Relaxed surfaces of MgTe (Fm-3m)

Miller indices refer to the conventional cell with roughly a = 5.9 Å. A slab's termination, or an adsorbate's site, needn't be the most stable one. Unless it was free, the lattice is the bulk crystal's, which may come from another functional.

A (100) slab (5 Mg and 5 Te atoms), relaxed in r2SCAN:
10
Lattice="4.2069 0 0 0 4.2069 0 0 0 26.219" pbc="T T F"
Te 2.103 2.103 7.052
Mg 0 0 7.364
Mg 2.103 2.103 10.024
Te 0 0 10.176
Mg 0 0 13.109
Te 2.103 2.103 13.109
Te 0 0 16.042
Mg 2.103 2.103 16.195
Mg 0 0 18.855
Te 2.103 2.103 19.167

A (311) slab (18 Mg and 18 Te atoms), relaxed in r2SCAN:
36
Lattice="7.2866 0 0 2.4289 8.0556 0 0 0 30.4645" pbc="T T F"
Te 7.884 4.194 6.713
Mg 1.542 2.101 8.255
Mg 2.496 5.472 8.252
Te 4.582 7.341 8.492
Mg 6.28 5.028 8.795
Te 4.042 3.182 9.06
Mg 5.087 0.862 10.26
Te 8.279 6.217 10.573
Te 7.521 2.123 10.782
Mg 3.75 7.588 11.369
Mg 2.613 3.615 11.67
Te 3.677 1.033 12.637
Te 4.805 5.179 12.612
Mg 6.079 2.593 13.521
Mg 7.293 6.539 13.488
Te 0.007 0.005 14.286
Te 8.486 4.02 14.265
Mg 2.429 1.465 15.232
Mg 3.643 5.492 15.232
Te 4.85 2.924 16.179
Te 6.087 6.965 16.199
Mg 6.066 0.336 16.943
Mg 7.281 4.446 16.977
Te 1.181 1.896 17.827
Te 2.481 5.806 17.852
Mg 4.673 7.37 18.795
Mg 3.536 3.397 19.095
Te 4.624 0.807 19.682
Te 6.295 4.768 19.891
Mg 7.058 2.068 20.205
Te 3.244 7.803 21.404
Mg 8.293 5.957 21.669
Te 2.705 3.644 21.972
Mg 3.316 0.828 22.209
Mg 4.791 5.513 22.212
Te 6.689 6.791 23.752

A (110) slab (14 Mg and 14 Te atoms), relaxed in r2SCAN:
28
Lattice="5.9495 0 0 0 8.4138 0 0 0 29.0442" pbc="T T F"
Te 2.975 0.035 7.156
Mg 0 0.023 7.601
Te 0 6.203 9.184
Te 0 2.151 9.32
Mg 2.975 6.575 9.331
Mg 2.975 1.842 9.379
Te 2.975 4.209 11.18
Mg 0 8.337 11.219
Mg 0 4.239 11.376
Te 2.975 8.391 11.542
Te 0 6.308 13.442
Te 0 2.12 13.48
Mg 2.975 2.159 13.498
Mg 2.975 6.244 13.522
Mg 0 0.066 15.522
Mg 0 4.151 15.547
Te 2.975 0.003 15.602
Te 2.975 4.191 15.564
Te 0 6.333 17.503
Mg 2.975 2.071 17.668
Mg 2.975 6.387 17.825
Te 0 2.101 17.865
Te 2.975 4.159 19.725
Mg 0 4.468 19.665
Mg 0 8.15 19.713
Te 2.975 0.107 19.861
Mg 2.975 6.288 21.443
Te 0 6.275 21.888

A (210) slab (12 Mg and 12 Te atoms), relaxed in r2SCAN:
24
Lattice="5.9495 0 0 -2.9747 6.6517 0 0 0 28.9538" pbc="T T F"
Te 2.975 0.183 7.024
Mg 0 0.23 7.497
Te 0 2.772 8.485
Mg 2.975 2.474 8.673
Mg 0 5.486 9.588
Te 2.975 5.244 9.741
Mg 0 1.42 11.086
Te 2.975 1.297 11.261
Te 0 4.024 12.44
Mg 2.975 3.98 12.538
Te -2.975 6.65 13.762
Mg 0 6.6 13.913
Mg 0 2.712 15.041
Te 2.975 2.662 15.192
Mg 2.975 5.332 16.416
Te 0 5.288 16.514
Te 0 1.363 17.693
Mg 2.975 1.241 17.868
Te 2.975 4.068 19.213
Mg 0 3.827 19.365
Mg 0 0.187 20.281
Te 0 6.54 20.469
Mg 2.975 2.431 21.457
Te 0 2.478 21.93
